Relaxed structures from a DFT study of Hf on Au's site at the top of the slip by 1/6[11-2] on (111) in Au (Fm-3m)

They can include metastable forms and reference structures, such as a clean host or a free molecule. Learned potentials proposed many of the starting structures, and made any amorphous part.

A guest at one site (Au107Hf), relaxed in r2SCAN with the slip held:
108
Lattice="8.7494 -5.0515 0 0 10.1029 0 0.802 0.4631 21.5242" pbc="T T T"
Au 5.837 -1.687 1.127
Au 8.751 -1.683 1.137
Au 1.458 0.842 1.141
Au 4.375 0.84 1.137
Au 7.291 0.842 1.128
Au 2.915 3.369 1.137
Au 5.827 3.364 1.129
Au 8.748 3.371 1.142
Au 1.458 5.899 1.127
Au 4.375 5.893 1.128
Au 7.293 5.89 1.142
Au 2.918 8.419 1.137
Au 8.751 -3.369 3.521
Au 4.38 -0.846 3.514
Au 7.296 -0.841 3.509
Au 2.914 1.682 3.519
Au 5.832 1.678 3.508
Au 8.747 1.688 3.511
Au 1.457 4.216 3.514
Au 4.369 4.212 3.508
Au 7.286 4.206 3.519
Au 2.92 6.739 3.509
Au 5.835 6.732 3.511
Au 1.458 9.263 3.521
Au 7.276 -2.515 5.885
Au 2.904 0.008 5.926
Au 5.832 -0.003 5.897
Au 8.749 -0.001 5.9
Au 1.459 2.512 5.926
Au 4.392 2.536 5.878
Au 7.289 2.524 5.896
Au 2.914 5.052 5.897
Au 5.83 5.051 5.896
Au 8.768 5.062 5.933
Au 1.46 7.558 5.885
Au 4.373 7.577 5.9
Au 5.829 -1.683 8.296
Au 8.762 -1.705 8.298
Hf 1.46 0.843 8.319
Au 4.35 0.84 8.289
Au 7.289 0.843 8.289
Au 2.902 3.347 8.289
Au 5.832 3.367 8.287
Au 8.771 3.383 8.287
Au 1.457 5.89 8.296
Au 4.375 5.891 8.289
Au 7.315 5.905 8.287
Au 2.904 8.441 8.298
Au 2.26 -0.387 10.747
Au 8.088 -0.369 10.749
Au 3.699 2.136 10.74
Au 0.795 2.15 10.747
Au 6.631 2.153 10.743
Au 5.18 4.666 10.743
Au 8.115 4.685 10.732
Au 3.725 7.188 10.749
Au 6.628 -2.9 10.76
Au 5.187 -0.384 10.761
Au 2.261 4.684 10.761
Au 0.802 7.191 10.76
Au 5.176 -2.064 13.146
Au 0.804 0.464 13.147
Au 3.718 0.458 13.146
Au 6.635 0.473 13.143
Au 2.255 2.991 13.146
Au 5.17 2.985 13.12
Au 8.095 2.994 13.135
Au 0.801 5.514 13.146
Au 3.727 5.51 13.143
Au 6.64 5.513 13.135
Au 8.083 -2.048 13.159
Au 2.268 8.024 13.159
Au 8.091 -3.747 15.521
Au 3.717 -1.22 15.526
Au 6.626 -1.215 15.534
Au 2.262 1.306 15.519
Au 5.181 1.313 15.519
Au 8.094 1.305 15.526
Au 0.802 3.829 15.526
Au 3.728 3.83 15.519
Au 6.633 3.83 15.511
Au 2.261 6.345 15.534
Au 5.178 6.357 15.526
Au 0.8 8.881 15.521
Au 6.635 -2.903 17.902
Au 2.26 -0.377 17.898
Au 5.171 -0.375 17.904
Au 8.092 -0.379 17.905
Au 0.804 2.145 17.898
Au 3.716 2.146 17.897
Au 6.636 2.151 17.902
Au 2.261 4.666 17.904
Au 5.181 4.672 17.902
Au 8.094 4.673 17.896
Au 0.804 7.197 17.902
Au 3.717 7.197 17.905
Au 5.178 -2.06 20.279
Au 8.098 -2.068 20.279
Au 0.801 0.463 20.283
Au 3.715 0.465 20.287
Au 6.635 0.463 20.277
Au 2.26 2.985 20.287
Au 5.173 2.987 20.277
Au 8.093 2.991 20.28
Au 0.805 5.514 20.279
Au 3.718 5.514 20.277
Au 6.637 5.513 20.28
Au 2.258 8.047 20.279

A guest at one site (Au107Hf), relaxed in r2SCAN with the slip held:
108
Lattice="8.7494 -5.0515 0 0 10.1029 0 0.802 0.4631 21.5242" pbc="T T T"
Au 5.836 -1.681 1.127
Au 8.751 -1.689 1.127
Au 1.453 0.839 1.134
Au 4.375 0.844 1.14
Au 7.298 0.837 1.131
Au 2.918 3.367 1.14
Au 5.829 3.365 1.138
Au 8.75 3.364 1.129
Au 1.462 5.895 1.127
Au 4.374 5.902 1.131
Au 7.288 5.896 1.129
Au 2.913 8.423 1.127
Au 8.751 -3.365 3.518
Au 4.374 -0.864 3.5
Au 7.288 -0.843 3.517
Au 2.931 1.692 3.545
Au 5.824 1.689 3.541
Au 8.747 1.686 3.517
Au 1.439 4.22 3.5
Au 4.375 4.199 3.541
Au 7.309 4.22 3.498
Au 2.913 6.733 3.517
Au 5.833 6.733 3.517
Au 1.461 9.262 3.518
Au 7.29 -2.523 5.9
Au 2.928 0.022 5.904
Au 5.817 0.023 5.906
Au 8.748 0.001 5.903
Au 1.483 2.525 5.904
Hf 4.38 2.529 5.915
Au 7.268 2.526 5.903
Au 2.928 5.027 5.906
Au 5.821 5.031 5.903
Au 8.749 5.052 5.901
Au 1.46 7.574 5.9
Au 4.375 7.575 5.903
Au 5.834 -1.679 8.298
Au 8.752 -1.682 8.293
Au 1.429 0.825 8.315
Au 7.306 0.832 8.319
Au 4.365 0.856 8.279
Au 2.924 3.353 8.279
Au 5.835 3.369 8.278
Au 8.756 3.36 8.289
Au 1.463 5.892 8.298
Au 4.374 5.912 8.319
Au 7.288 5.903 8.289
Au 2.92 8.42 8.293
Au 3.714 2.144 10.747
Au 8.089 4.67 10.739
Au 6.635 -2.908 10.752
Au 2.264 -0.382 10.756
Au 5.183 -0.383 10.758
Au 8.098 -0.384 10.759
Au 6.634 2.146 10.756
Au 0.801 2.151 10.756
Au 2.26 4.68 10.758
Au 5.176 4.672 10.756
Au 0.799 7.2 10.752
Au 3.717 7.206 10.759
Au 5.179 -2.069 13.15
Au 8.091 -2.064 13.147
Au 0.798 0.461 13.133
Au 3.72 0.464 13.137
Au 6.637 0.459 13.143
Au 2.262 2.99 13.137
Au 5.178 2.99 13.134
Au 8.095 2.991 13.14
Au 0.798 5.52 13.15
Au 3.716 5.518 13.143
Au 6.638 5.515 13.14
Au 2.258 8.039 13.147
Au 8.097 -3.748 15.522
Au 3.72 -1.221 15.518
Au 6.633 -1.221 15.527
Au 2.261 1.305 15.511
Au 5.176 1.309 15.515
Au 8.088 1.308 15.524
Au 0.803 3.832 15.518
Au 3.721 3.828 15.515
Au 6.634 3.83 15.515
Au 2.259 6.355 15.527
Au 5.177 6.35 15.524
Au 0.803 8.886 15.522
Au 6.634 -2.906 17.897
Au 2.26 -0.376 17.898
Au 5.175 -0.372 17.896
Au 8.096 -0.377 17.897
Au 0.805 2.145 17.898
Au 3.717 2.146 17.898
Au 6.633 2.149 17.906
Au 2.265 4.668 17.896
Au 5.177 4.67 17.906
Au 8.089 4.67 17.897
Au 0.8 7.199 17.897
Au 3.721 7.2 17.897
Au 5.176 -2.057 20.269
Au 8.093 -2.063 20.27
Au 0.796 0.459 20.271
Au 3.718 0.466 20.283
Au 6.636 0.463 20.28
Au 2.263 2.986 20.283
Au 5.176 2.988 20.281
Au 8.093 2.988 20.284
Au 0.807 5.511 20.269
Au 3.72 5.515 20.28
Au 6.634 5.515 20.284
Au 2.26 8.041 20.27

A guest at one site (Au107Hf), relaxed in r2SCAN with the slip held:
108
Lattice="8.7494 -5.0515 0 0 10.1029 0 0.802 0.4631 21.5242" pbc="T T T"
Au 5.83 -1.686 1.136
Au 8.73 -1.674 1.118
Au 7.29 0.843 1.136
Au 5.851 3.378 1.116
Au 8.752 3.368 1.137
Au 1.455 5.891 1.136
Au 4.375 5.891 1.136
Au 7.293 5.895 1.137
Au 2.916 8.397 1.118
Au 1.471 0.849 1.157
Au 4.366 0.847 1.157
Au 2.917 3.358 1.157
Au 8.774 -3.368 3.522
Au 4.362 -0.82 3.522
Au 7.291 -0.842 3.52
Hf 2.916 1.684 3.524
Au 5.809 1.684 3.52
Au 8.75 1.684 3.52
Au 1.471 4.187 3.522
Au 4.363 4.188 3.52
Au 7.292 4.21 3.521
Au 2.917 6.735 3.52
Au 5.833 6.736 3.52
Au 1.47 9.282 3.522
Au 7.292 -2.527 5.906
Au 2.916 0.01 5.886
Au 5.852 -0.011 5.924
Au 8.751 0.002 5.907
Au 1.466 2.521 5.886
Au 4.364 2.52 5.886
Au 7.29 2.523 5.904
Au 8.732 5.042 5.927
Au 2.916 5.073 5.924
Au 5.83 5.052 5.904
Au 1.457 7.579 5.906
Au 4.377 7.578 5.907
Au 5.827 -1.686 8.305
Au 8.74 -1.681 8.301
Au 1.464 0.846 8.297
Au 4.373 0.843 8.294
Au 7.289 0.846 8.305
Au 2.917 3.366 8.294
Au 5.844 3.374 8.299
Au 8.754 3.366 8.302
Au 1.454 5.89 8.305
Au 4.377 5.89 8.305
Au 7.292 5.899 8.302
Au 2.914 8.409 8.301
Au 2.259 -0.379 10.747
Au 0.802 2.146 10.747
Au 3.72 2.148 10.745
Au 6.637 -2.904 10.757
Au 5.175 -0.38 10.751
Au 8.092 -0.373 10.759
Au 6.636 2.146 10.753
Au 2.258 4.671 10.751
Au 5.176 4.674 10.753
Au 8.089 4.67 10.751
Au 0.803 7.2 10.757
Au 3.723 7.194 10.759
Au 5.175 -2.063 13.144
Au 8.094 -2.061 13.136
Au 0.803 0.463 13.132
Au 3.719 0.467 13.133
Au 6.629 0.464 13.142
Au 2.264 2.987 13.133
Au 5.176 2.988 13.134
Au 8.094 2.991 13.143
Au 0.801 5.514 13.144
Au 3.717 5.509 13.142
Au 6.637 5.514 13.143
Au 2.262 8.04 13.136
Au 8.096 -3.748 15.517
Au 3.717 -1.214 15.514
Au 6.637 -1.219 15.516
Au 2.259 1.304 15.517
Au 5.174 1.307 15.525
Au 8.092 1.305 15.516
Au 0.807 3.826 15.514
Au 3.719 3.828 15.525
Au 6.63 3.828 15.516
Au 2.263 6.358 15.516
Au 5.176 6.355 15.516
Au 0.802 8.885 15.517
Au 6.635 -2.906 17.888
Au 2.259 -0.376 17.901
Au 5.178 -0.379 17.898
Au 8.099 -0.382 17.888
Au 0.804 2.144 17.901
Au 3.717 2.146 17.899
Au 6.635 2.146 17.902
Au 2.261 4.674 17.898
Au 5.176 4.674 17.902
Au 8.087 4.669 17.888
Au 0.801 7.199 17.888
Au 3.718 7.205 17.888
Au 5.18 -2.06 20.27
Au 8.094 -2.068 20.27
Au 0.795 0.459 20.275
Au 3.72 0.465 20.282
Au 6.642 0.458 20.273
Au 2.263 2.989 20.282
Au 5.173 2.987 20.28
Au 8.094 2.985 20.273
Au 0.805 5.516 20.27
Au 3.717 5.523 20.273
Au 6.632 5.517 20.273
Au 2.256 8.044 20.27

A guest at one site (Au107Hf), relaxed in r2SCAN with the slip held:
108
Lattice="8.7494 -5.0515 0 0 10.1029 0 0.802 0.4631 21.5242" pbc="T T T"
Au 5.833 -1.684 1.14
Au 8.762 -1.706 1.14
Hf 1.458 0.842 1.14
Au 4.35 0.842 1.139
Au 7.291 0.842 1.139
Au 2.905 3.346 1.139
Au 5.833 3.368 1.139
Au 8.762 3.389 1.14
Au 1.458 5.893 1.14
Au 4.374 5.894 1.139
Au 7.316 5.893 1.14
Au 2.904 8.441 1.14
Au 8.757 -3.373 3.504
Au 4.394 -0.852 3.542
Au 7.294 -0.84 3.524
Au 2.904 1.677 3.504
Au 5.832 1.682 3.522
Au 8.749 1.686 3.525
Au 1.459 4.231 3.542
Au 4.373 4.209 3.522
Au 7.274 4.199 3.544
Au 2.919 6.737 3.524
Au 5.834 6.733 3.525
Au 1.457 9.271 3.504
Au 7.284 -2.52 5.912
Au 2.915 0 5.903
Au 5.831 0.005 5.915
Au 8.745 -0.002 5.914
Au 1.458 2.525 5.903
Au 4.382 2.53 5.91
Au 7.294 2.524 5.913
Au 2.92 5.047 5.915
Au 5.833 5.055 5.913
Au 8.753 5.054 5.907
Au 1.459 7.568 5.912
Au 4.371 7.574 5.914
Au 5.825 -1.682 8.305
Au 8.747 -1.684 8.293
Au 1.459 0.842 8.292
Au 4.373 0.845 8.293
Au 7.289 0.843 8.306
Au 2.918 3.365 8.293
Au 5.842 3.373 8.305
Au 8.754 3.366 8.293
Au 1.456 5.886 8.305
Au 4.375 5.891 8.306
Au 7.292 5.898 8.293
Au 2.915 8.417 8.293
Au 6.635 -2.903 10.748
Au 2.259 -0.376 10.743
Au 0.804 2.144 10.743
Au 3.716 2.145 10.743
Au 8.093 4.672 10.743
Au 0.803 7.198 10.748
Au 5.174 -0.374 10.751
Au 8.094 -0.382 10.751
Au 6.636 2.149 10.754
Au 2.263 4.668 10.751
Au 5.179 4.672 10.754
Au 3.716 7.2 10.751
Au 5.178 -2.06 13.133
Au 8.098 -2.067 13.132
Au 0.8 0.462 13.135
Au 3.717 0.465 13.142
Au 6.634 0.462 13.134
Au 2.261 2.986 13.142
Au 5.172 2.986 13.135
Au 8.093 2.991 13.136
Au 0.805 5.515 13.133
Au 3.717 5.514 13.134
Au 6.637 5.514 13.136
Au 2.259 8.047 13.132
Au 8.096 -3.749 15.52
Au 3.72 -1.22 15.516
Au 6.641 -1.225 15.506
Au 2.259 1.304 15.517
Au 5.177 1.303 15.521
Au 8.093 1.305 15.507
Au 0.803 3.832 15.516
Au 3.717 3.832 15.521
Au 6.628 3.827 15.507
Au 2.26 6.363 15.506
Au 5.177 6.356 15.507
Au 0.801 8.886 15.52
Au 6.636 -2.91 17.889
Au 2.261 -0.377 17.9
Au 5.184 -0.384 17.891
Au 8.097 -0.377 17.889
Au 0.804 2.147 17.9
Au 3.715 2.145 17.898
Au 6.635 2.143 17.891
Au 2.259 4.682 17.891
Au 5.174 4.675 17.891
Au 8.086 4.669 17.894
Au 0.798 7.202 17.889
Au 3.722 7.201 17.889
Au 5.174 -2.064 20.279
Au 8.074 -2.052 20.261
Au 0.815 0.47 20.3
Au 3.711 0.469 20.3
Au 6.633 0.465 20.278
Au 2.261 2.979 20.3
Au 5.194 2.999 20.26
Au 8.096 2.989 20.281
Au 0.799 5.513 20.279
Au 3.719 5.512 20.278
Au 6.636 5.517 20.281
Au 2.259 8.018 20.261

A guest at one site (Au107Hf), relaxed in r2SCAN with the slip held:
108
Lattice="8.7494 -5.0515 0 0 10.1029 0 0.802 0.4631 21.5242" pbc="T T T"
Au 5.836 -1.682 1.143
Au 1.446 0.835 1.122
Au 4.373 0.839 1.141
Au 7.291 0.844 1.143
Au 2.914 3.368 1.141
Au 8.749 3.378 1.123
Au 1.461 5.895 1.143
Au 4.376 5.892 1.143
Au 7.299 5.888 1.123
Au 8.751 -1.662 1.161
Au 5.815 3.357 1.162
Au 2.936 8.409 1.161
Au 8.748 -3.37 3.521
Au 4.374 -0.837 3.533
Au 7.288 -0.844 3.532
Au 2.923 1.688 3.527
Au 5.836 1.682 3.53
Au 8.75 1.675 3.531
Au 1.462 4.206 3.533
Au 4.374 4.213 3.53
Au 7.294 4.211 3.524
Au 2.913 6.734 3.532
Au 5.826 6.741 3.531
Au 1.456 9.261 3.521
Au 7.29 -2.527 5.905
Au 2.915 0.003 5.901
Au 5.833 0 5.915
Au 8.75 -0.006 5.916
Au 1.46 2.523 5.901
Au 4.381 2.529 5.915
Au 7.292 2.525 5.902
Au 2.917 5.052 5.915
Au 5.832 5.052 5.902
Au 8.751 5.052 5.904
Au 1.457 7.577 5.905
Au 4.369 7.581 5.916
Au 5.831 -1.687 8.296
Au 8.75 -1.69 8.297
Au 1.462 0.844 8.293
Au 4.374 0.843 8.294
Au 7.293 0.842 8.297
Au 2.917 3.366 8.294
Au 5.837 3.37 8.295
Au 8.748 3.371 8.288
Au 1.455 5.893 8.296
Au 4.375 5.895 8.297
Au 7.293 5.891 8.288
Au 2.911 8.423 8.297
Au 6.64 -2.908 10.743
Au 5.176 -0.38 10.743
Au 8.097 -0.378 10.744
Au 3.714 2.144 10.745
Au 6.634 2.148 10.746
Au 2.259 4.673 10.743
Au 5.178 4.671 10.746
Au 8.089 4.67 10.747
Au 0.802 7.205 10.743
Au 3.721 7.201 10.744
Au 2.258 -0.376 10.752
Au 0.803 2.144 10.752
Au 5.182 -2.066 13.124
Au 8.095 -2.062 13.134
Au 0.801 0.462 13.136
Au 3.719 0.462 13.138
Au 6.635 0.463 13.125
Au 2.26 2.99 13.138
Au 5.171 2.985 13.125
Au 8.092 2.992 13.139
Au 0.802 5.521 13.124
Au 3.718 5.514 13.125
Au 6.637 5.512 13.139
Au 2.261 8.041 13.134
Au 8.095 -3.747 15.519
Au 3.726 -1.226 15.509
Au 6.638 -1.219 15.508
Au 2.257 1.303 15.516
Au 5.177 1.301 15.51
Au 8.089 1.308 15.507
Au 0.801 3.84 15.509
Au 3.715 3.833 15.51
Au 6.628 3.827 15.513
Au 2.263 6.359 15.508
Au 5.177 6.351 15.507
Au 0.803 8.884 15.519
Au 6.615 -2.895 17.879
Au 2.252 -0.373 17.917
Au 5.175 -0.378 17.897
Au 8.091 -0.381 17.897
Au 0.803 2.137 17.917
Au 6.638 2.147 17.899
Au 3.736 2.157 17.878
Au 2.261 4.671 17.897
Au 5.178 4.675 17.899
Au 8.105 4.68 17.918
Au 0.801 7.176 17.879
Au 3.716 7.197 17.897
Au 5.177 -2.063 20.282
Au 8.106 -2.085 20.282
Hf 0.802 0.463 20.282
Au 3.695 0.463 20.281
Au 6.635 0.462 20.282
Au 2.249 2.968 20.281
Au 5.177 2.989 20.282
Au 8.105 3.01 20.283
Au 0.802 5.515 20.282
Au 3.718 5.515 20.282
Au 6.659 5.514 20.283
Au 2.247 8.063 20.282
